Relaxed point defects in LiTaO2 (P63/mmc)

Each is one defect in a periodic cell, named by the atoms that it adds and removes. Nearby atoms may have rearranged, and its site needn't be the most stable one. Unless it was free, the lattice is the bulk crystal's, which may come from another functional.

One interstitial Li atom (Li19O36Ta18), relaxed in r2SCAN with the lattice free:
73
Lattice="4.3098 7.5149 0.0062 4.3532 -7.54 0 -0.0076 -0.0043 -10.5802" pbc="T T T"
Li 1.448 -2.52 -10.578
Li 7.216 -2.537 -10.574
Li 4.317 2.485 -10.574
O 4.333 -4.183 -9.323
O 2.885 -1.69 -9.285
O 5.767 -1.7 -9.282
O 1.45 0.811 -9.323
O 4.318 0.811 -9.282
O 7.186 0.793 -9.322
O 2.869 3.328 -9.293
O 5.754 3.32 -9.292
O 4.305 5.83 -9.292
Ta 4.342 -5.875 -8.046
Ta 2.891 -3.361 -7.952
Ta 7.216 -0.866 -7.951
Ta 1.441 -0.849 -7.952
Ta 5.764 1.649 -7.951
Ta 4.313 4.161 -7.95
Ta 5.778 -3.371 -7.95
Ta 4.328 -0.857 -7.936
Ta 2.876 1.656 -7.95
O 4.33 -4.257 -6.6
O 2.878 -1.694 -6.59
O 5.774 -1.702 -6.589
O 1.384 0.845 -6.6
O 4.319 0.818 -6.589
O 7.247 0.829 -6.604
O 2.878 3.333 -6.595
O 5.741 3.326 -6.593
O 4.304 5.816 -6.593
Li 4.329 -5.883 -5.658
Li 1.467 -2.508 -5.302
Li 4.337 -2.507 -5.289
Li 7.199 -2.524 -5.3
Li 2.904 -0.023 -5.289
Li 5.764 -0.028 -5.289
Li 4.32 2.464 -5.3
Li 1.789 2.704 -5.2
Li 6.847 2.715 -5.208
Li 4.327 7.08 -5.208
O 2.894 -3.353 -3.988
O 5.798 -3.363 -3.986
O 1.449 -0.85 -3.988
O 4.339 -0.85 -3.988
O 7.232 -0.866 -3.985
O 2.892 1.67 -3.986
O 5.772 1.663 -3.985
O 4.325 4.168 -3.975
O 4.358 -5.866 -3.936
Ta 4.346 -4.192 -2.627
Ta 2.895 -1.684 -2.64
Ta 5.782 -1.692 -2.638
Ta 1.448 0.827 -2.627
Ta 4.331 0.82 -2.638
Ta 7.215 0.81 -2.625
Ta 2.885 3.337 -2.621
Ta 5.763 3.328 -2.62
Ta 4.316 5.833 -2.62
O 4.353 -5.869 -1.292
O 2.902 -3.351 -1.295
O 5.789 -3.359 -1.292
O 4.339 -0.851 -1.302
O 7.221 -0.861 -1.292
O 1.455 -0.845 -1.295
O 2.892 1.659 -1.292
O 5.771 1.651 -1.292
O 4.324 4.168 -1.28
Li 4.339 -2.523 0.001
Li 2.89 -0.013 0.001
Li 5.773 -0.023 0.002
Li 1.45 2.508 -0.016
Li 7.2 2.491 -0.011
Li 4.31 7.497 -0.011
